Relaxed structures: P4mm BaTiO3(100) on Fd-3m ZnAl2O4(100)

2 cells of BaTiO3(100) on 1 of ZnAl2O4(100), with [01-1] along [011]; the film is strained by +1.4% and −0.2% in the plane and +0.4% along its normal. The learned potential PET-MAD placed the film on the substrate, for up to three pairs of terminations. DFT then relaxed up to 6 Å on each side of the interface, with the rest of the substrate held and the rest of the film rigid, and the same atoms of each slab alone.

The interface (18 Al, 10 Ba, 66 O, 10 Ti and 9 Zn atoms), relaxed in r2SCAN+rVV10:
113
Lattice="5.7 0 0 0 5.7 0 0 0 51.84" pbc="T T F"
O 1.222 3.282 6.775
O 4.199 5.044 7.266
Al 5.586 4.091 7.355
Zn 2.373 2.898 8.162
Al 4.188 5.674 8.989
O 5.65 1.139 9.069
O 0.074 4.367 9.13
O 2.756 1.27 9.195
Al 1.321 0.015 9.415
O 2.735 4.435 9.356
Zn 5.686 2.701 10.197
O 4.08 0.008 11.059
O 1.575 0.033 11.203
Al 2.866 1.433 11.221
Al 2.852 4.278 11.221
O 1.579 2.838 11.329
O 4.114 2.848 11.321
Zn 5.621 0 12.235
O 2.85 1.587 13.12
O 2.85 4.113 13.12
Al 1.425 2.85 13.234
Al 4.275 2.85 13.234
O 0 1.587 13.349
O 0 4.113 13.349
Zn 2.85 0 14.242
O 1.263 2.85 15.135
O 4.437 2.85 15.135
Al 0 1.425 15.249
Al 0 4.275 15.249
O 1.263 0 15.364
O 4.437 0 15.364
Zn 2.85 2.85 16.257
O 0 1.263 17.15
O 0 4.437 17.15
Al 1.425 0 17.265
Al 4.275 0 17.265
O 2.85 1.263 17.379
O 2.85 4.437 17.379
Zn 0 2.85 18.272
O 1.587 0 19.166
O 4.113 0 19.166
Al 2.85 1.425 19.28
Al 2.85 4.275 19.28
O 1.587 2.85 19.395
O 4.113 2.85 19.395
Zn 5.697 5.632 20.281
O 2.854 1.577 21.196
O 2.85 4.117 21.199
O 0.001 1.58 21.315
Al 1.428 2.857 21.29
Al 4.278 2.865 21.286
O 0.011 4.084 21.442
Zn 2.888 5.68 22.378
Al 5.68 1.316 23.107
O 1.26 2.758 23.179
O 4.446 2.775 23.239
O 4.528 5.67 23.35
O 1.258 0.033 23.537
Al 5.673 4.228 23.483
Zn 2.845 2.389 24.204
O 0.365 4.182 25.259
O 2.747 1.037 25.422
Al 1.491 5.529 25.448
O 4.457 2.539 27.22
O 1.595 5.362 27.193
Ti 3.286 1.069 27.324
O 1.542 2.563 27.341
Ti 0.236 3.742 27.279
O 4.452 5.442 27.326
Ba 0.297 1.028 29.212
O 3.038 1.104 29.239
O 0.164 3.934 29.226
Ba 3.081 3.941 29.184
Ti 3.209 1.084 31.225
O 1.584 2.537 31.218
O 4.436 2.478 31.214
Ti 0.346 3.919 31.214
O 1.583 5.317 31.208
O 4.432 5.391 31.219
Ba 0.268 1.086 33.191
O 3.028 1.076 33.184
O 0.178 3.926 33.184
Ba 3.118 3.936 33.191
Ti 3.205 1.086 35.194
O 1.578 2.537 35.185
O 4.416 2.474 35.184
Ti 0.355 3.936 35.194
O 1.566 5.324 35.184
O 4.428 5.387 35.185
Ba 0.268 1.086 37.184
O 3.028 1.076 37.178
O 0.178 3.926 37.178
Ba 3.118 3.936 37.184
Ti 3.205 1.086 39.187
O 1.578 2.537 39.178
O 4.416 2.474 39.177
Ti 0.355 3.936 39.187
O 1.566 5.324 39.177
O 4.428 5.387 39.178
Ba 0.265 1.085 41.137
O 3.027 1.078 41.144
O 0.177 3.928 41.144
Ba 3.115 3.935 41.137
Ti 3.165 1.084 43.188
O 1.609 2.528 43.17
O 4.459 2.481 43.17
Ti 0.315 3.934 43.188
O 1.609 5.331 43.17
O 4.459 5.378 43.17
Ba 0.27 1.087 45.021
Ba 3.12 3.937 45.021
O 3.026 1.078 45.072
O 0.176 3.928 45.072

The strained slab of P4mm BaTiO3(100) alone (10 Ba, 30 O and 10 Ti atoms), relaxed in r2SCAN+rVV10:
50
Lattice="5.7 0 0 0 5.7 0 0 0 32" pbc="T T F"
O 4.361 2.478 7.093
O 1.511 2.566 7.092
O 1.511 5.328 7.093
O 4.361 5.416 7.092
Ti 3.195 1.097 7.205
Ti 0.345 3.947 7.205
Ba 0.25 1.097 8.987
Ba 3.1 3.947 8.987
O 3.016 1.097 9.073
O 0.166 3.947 9.073
Ti 3.202 1.098 11.073
O 4.423 2.489 11.06
O 1.574 2.556 11.059
Ti 0.352 3.948 11.073
O 1.573 5.339 11.06
O 4.424 5.406 11.059
Ba 0.262 1.103 13.036
O 3.022 1.092 13.029
O 0.172 3.942 13.029
Ba 3.112 3.953 13.036
Ti 3.199 1.103 15.038
O 4.41 2.49 15.028
O 1.572 2.553 15.029
Ti 0.349 3.953 15.038
O 1.56 5.34 15.028
O 4.422 5.403 15.029
Ba 0.262 1.103 17.029
O 3.022 1.092 17.022
O 0.172 3.942 17.022
Ba 3.112 3.953 17.029
Ti 3.199 1.103 19.031
O 4.41 2.49 19.021
O 1.572 2.553 19.022
Ti 0.349 3.953 19.031
O 1.56 5.34 19.021
O 4.422 5.403 19.022
Ba 0.259 1.101 20.982
O 3.022 1.095 20.988
O 0.172 3.945 20.988
Ba 3.109 3.951 20.982
Ti 3.159 1.1 23.032
O 1.604 2.544 23.014
O 4.454 2.498 23.014
Ti 0.309 3.95 23.032
O 1.603 5.348 23.014
O 4.454 5.394 23.014
Ba 0.265 1.103 24.865
O 3.021 1.094 24.916
O 0.171 3.944 24.916
Ba 3.115 3.953 24.865

The interface (18 Al, 10 Ba, 66 O, 10 Ti and 9 Zn atoms), relaxed in r2SCAN+rVV10:
113
Lattice="5.7 0 0 0 5.7 0 0 0 51.84" pbc="T T F"
O 1.256 3.025 6.801
O 4.095 4.468 7.31
Al 5.627 3.745 7.477
Zn 2.728 3.066 7.942
O 5.605 1.133 8.979
Al 4.187 5.597 9.038
O 2.794 1.261 9.123
O 0.087 4.39 9.135
Al 1.339 0.062 9.349
O 2.712 4.457 9.367
Zn 5.699 2.673 10.186
O 4.083 0.008 11.043
O 1.557 0.072 11.153
Al 2.865 1.448 11.168
Al 2.824 4.289 11.205
O 1.567 2.847 11.313
O 4.112 2.855 11.294
Zn 5.629 0.003 12.214
O 2.85 1.587 13.094
O 2.85 4.113 13.094
Al 1.425 2.85 13.209
Al 4.275 2.85 13.209
O 0 1.587 13.323
O 0 4.113 13.323
Zn 2.85 0 14.217
O 1.263 2.85 15.11
O 4.437 2.85 15.11
Al 0 1.425 15.224
Al 0 4.275 15.224
O 1.263 0 15.339
O 4.437 0 15.339
Zn 2.85 2.85 16.232
O 0 1.263 17.125
O 0 4.437 17.125
Al 1.425 0 17.239
Al 4.275 0 17.239
O 2.85 1.263 17.354
O 2.85 4.437 17.354
Zn 0 2.85 18.247
O 1.587 0 19.14
O 4.113 0 19.14
Al 2.85 1.425 19.255
Al 2.85 4.275 19.255
O 1.587 2.85 19.369
O 4.113 2.85 19.369
Zn 5.697 5.631 20.256
O 2.853 1.576 21.171
O 2.849 4.117 21.174
O 0.001 1.58 21.29
Al 1.428 2.856 21.264
Al 4.277 2.864 21.261
O 0.01 4.083 21.417
Zn 2.887 5.68 22.354
Al 5.679 1.315 23.082
O 1.26 2.757 23.154
O 4.446 2.775 23.213
O 4.527 5.668 23.325
O 1.257 0.032 23.511
Al 5.672 4.227 23.457
Zn 2.844 2.389 24.179
O 0.367 4.181 25.234
O 2.75 1.034 25.394
Al 1.493 5.528 25.422
O 4.458 2.533 27.191
Ti 0.231 3.732 27.249
O 1.602 5.359 27.166
Ti 3.284 1.057 27.298
O 1.538 2.553 27.313
O 4.451 5.431 27.299
Ba 0.28 1 29.185
O 3.062 1.12 29.213
O 0.184 3.949 29.197
Ba 3.058 3.911 29.157
Ti 3.083 0.943 31.201
O 1.608 2.56 31.19
O 4.52 2.551 31.186
Ti 0.215 3.782 31.184
O 1.682 5.405 31.181
O 4.462 5.408 31.193
Ba 0.223 1.023 33.165
O 3.063 1.113 33.158
Ba 3.073 3.873 33.165
O 0.213 3.963 33.158
Ti 3.074 0.935 35.167
O 1.611 2.575 35.157
O 4.524 2.563 35.158
Ti 0.224 3.785 35.167
O 1.674 5.413 35.158
O 4.461 5.425 35.157
Ba 0.223 1.023 37.158
O 3.063 1.113 37.151
Ba 3.073 3.873 37.158
O 0.213 3.963 37.151
Ti 3.074 0.935 39.16
O 1.611 2.575 39.15
O 4.524 2.563 39.151
Ti 0.224 3.785 39.16
O 1.674 5.413 39.151
O 4.461 5.425 39.15
Ba 0.222 1.026 41.111
O 3.065 1.113 41.117
Ba 3.072 3.876 41.111
O 0.215 3.963 41.117
O 1.618 2.531 43.143
O 4.515 2.531 43.143
O 1.665 5.381 43.143
O 4.468 5.381 43.143
Ti 3.071 0.976 43.161
Ti 0.221 3.826 43.161
Ba 0.224 1.02 44.994
O 3.065 1.114 45.045
Ba 3.074 3.87 44.994
O 0.215 3.964 45.045

The interface (18 Al, 10 Ba, 66 O, 10 Ti and 9 Zn atoms), relaxed in r2SCAN+rVV10:
113
Lattice="5.7 0 0 0 5.7 0 0 0 51.84" pbc="T T F"
O 1.256 3.025 6.683
O 4.095 4.468 7.193
Al 5.627 3.745 7.359
Zn 2.728 3.066 7.824
O 5.605 1.133 8.861
Al 4.187 5.597 8.921
O 2.794 1.261 9.005
O 0.087 4.39 9.018
Al 1.339 0.062 9.232
O 2.712 4.457 9.249
Zn 5.699 2.673 10.068
O 4.083 0.008 10.925
O 1.557 0.072 11.036
Al 2.865 1.448 11.05
Al 2.824 4.289 11.087
O 1.567 2.847 11.195
O 4.112 2.855 11.176
Zn 5.629 0.003 12.096
O 2.85 1.587 12.977
O 2.85 4.113 12.977
Al 1.425 2.85 13.091
Al 4.275 2.85 13.091
O 0 1.587 13.206
O 0 4.113 13.206
Zn 2.85 0 14.099
O 1.263 2.85 14.992
O 4.437 2.85 14.992
Al 0 1.425 15.107
Al 0 4.275 15.107
O 1.263 0 15.221
O 4.437 0 15.221
Zn 2.85 2.85 16.114
O 0 1.263 17.007
O 0 4.437 17.007
Al 1.425 0 17.122
Al 4.275 0 17.122
O 2.85 1.263 17.236
O 2.85 4.437 17.236
Zn 0 2.85 18.129
O 1.587 0 19.023
O 4.113 0 19.023
Al 2.85 1.425 19.137
Al 2.85 4.275 19.137
O 1.587 2.85 19.252
O 4.113 2.85 19.252
Zn 5.698 0 20.111
O 2.852 1.569 21.067
Al 4.266 2.851 21.144
O 2.85 4.131 21.067
O 0.028 1.593 21.206
Al 1.452 2.849 21.16
O 0.03 4.107 21.206
Zn 2.848 0 22.321
Al 5.673 1.392 23.038
O 4.471 2.849 23.044
Al 5.672 4.309 23.038
O 1.215 2.851 23.086
O 4.54 0.001 23.171
O 1.203 5.699 23.51
Zn 2.926 2.85 24.278
Al 1.89 0 25.314
O 2.846 1.4 25.4
O 2.851 4.302 25.398
O 0.936 5.697 26.762
Ba 1.457 2.849 27.359
Ba 4.222 5.699 27.377
O 4.436 2.848 27.61
Ti 4.194 2.851 29.346
O 2.842 1.409 29.357
O 2.844 4.286 29.358
O 0.074 1.37 29.454
O 0.073 4.328 29.454
Ti 1.33 0.001 29.584
Ba 4.222 0.001 31.419
Ba 1.385 2.851 31.42
O 1.462 5.698 31.431
O 4.303 2.847 31.481
Ti 1.278 0.005 33.431
O 0.067 1.392 33.422
O 2.905 1.456 33.422
Ti 4.128 2.855 33.431
O 2.917 4.242 33.422
O 0.055 4.306 33.422
Ba 4.215 0.005 35.422
O 4.305 2.845 35.415
Ba 1.365 2.855 35.422
O 1.455 5.695 35.415
Ti 1.278 0.005 37.424
O 0.067 1.392 37.415
O 2.905 1.456 37.415
Ti 4.128 2.855 37.424
O 2.917 4.242 37.415
O 0.055 4.306 37.415
Ba 4.215 0.005 39.415
O 4.305 2.845 39.408
Ba 1.365 2.855 39.415
O 1.455 5.695 39.408
Ti 1.275 0 41.371
O 0.057 1.389 41.383
O 2.907 1.462 41.384
Ti 4.125 2.85 41.371
O 2.908 4.239 41.383
O 0.057 4.312 41.384
O 1.459 0.001 43.364
O 4.309 2.851 43.364
Ba 4.224 0.001 43.453
Ba 1.373 2.851 43.453
Ti 1.28 0.001 45.24
Ti 4.13 2.852 45.24
O 0.114 1.381 45.359
O 2.964 1.475 45.359
O 2.963 4.231 45.359
O 0.114 4.325 45.359

The strained slab of P4mm BaTiO3(100) alone (10 Ba, 30 O and 10 Ti atoms), relaxed in r2SCAN+rVV10:
50
Lattice="5.7 0 0 0 5.7 0 0 0 32" pbc="T T F"
Ba 4.279 0 7.14
O 4.367 2.846 7.087
Ba 1.428 2.85 7.14
O 1.517 5.696 7.087
Ti 1.381 0 8.977
O 0.088 1.4 8.993
O 2.937 1.444 8.993
Ti 4.231 2.85 8.977
O 2.938 4.25 8.993
O 0.087 4.294 8.993
Ba 4.282 0.001 11.021
O 4.365 2.845 11.008
Ba 1.431 2.85 11.021
O 1.515 5.696 11.009
Ti 1.337 0.004 12.984
O 0.126 1.391 12.974
O 2.964 1.454 12.975
Ti 4.187 2.854 12.984
O 2.976 4.241 12.974
O 0.114 4.304 12.975
Ba 4.274 0.004 14.974
O 4.364 2.843 14.967
Ba 1.424 2.854 14.974
O 1.514 5.693 14.967
Ti 1.337 0.004 16.977
O 0.126 1.391 16.967
O 2.964 1.454 16.968
Ti 4.187 2.854 16.977
O 2.976 4.241 16.967
O 0.114 4.304 16.968
Ba 4.274 0.004 18.967
O 4.364 2.843 18.96
Ba 1.424 2.854 18.967
O 1.514 5.693 18.96
O 0.116 1.388 20.936
O 2.965 1.46 20.936
Ti 4.184 2.848 20.923
O 2.966 4.238 20.936
O 0.115 4.311 20.936
Ti 1.334 5.698 20.923
O 4.367 2.849 22.916
O 1.518 5.699 22.916
Ba 4.282 0 23.005
Ba 1.432 2.85 23.005
Ti 1.339 0 24.793
Ti 4.189 2.85 24.793
O 0.172 1.379 24.911
O 3.022 1.474 24.911
O 3.022 4.229 24.911
O 0.172 4.324 24.911
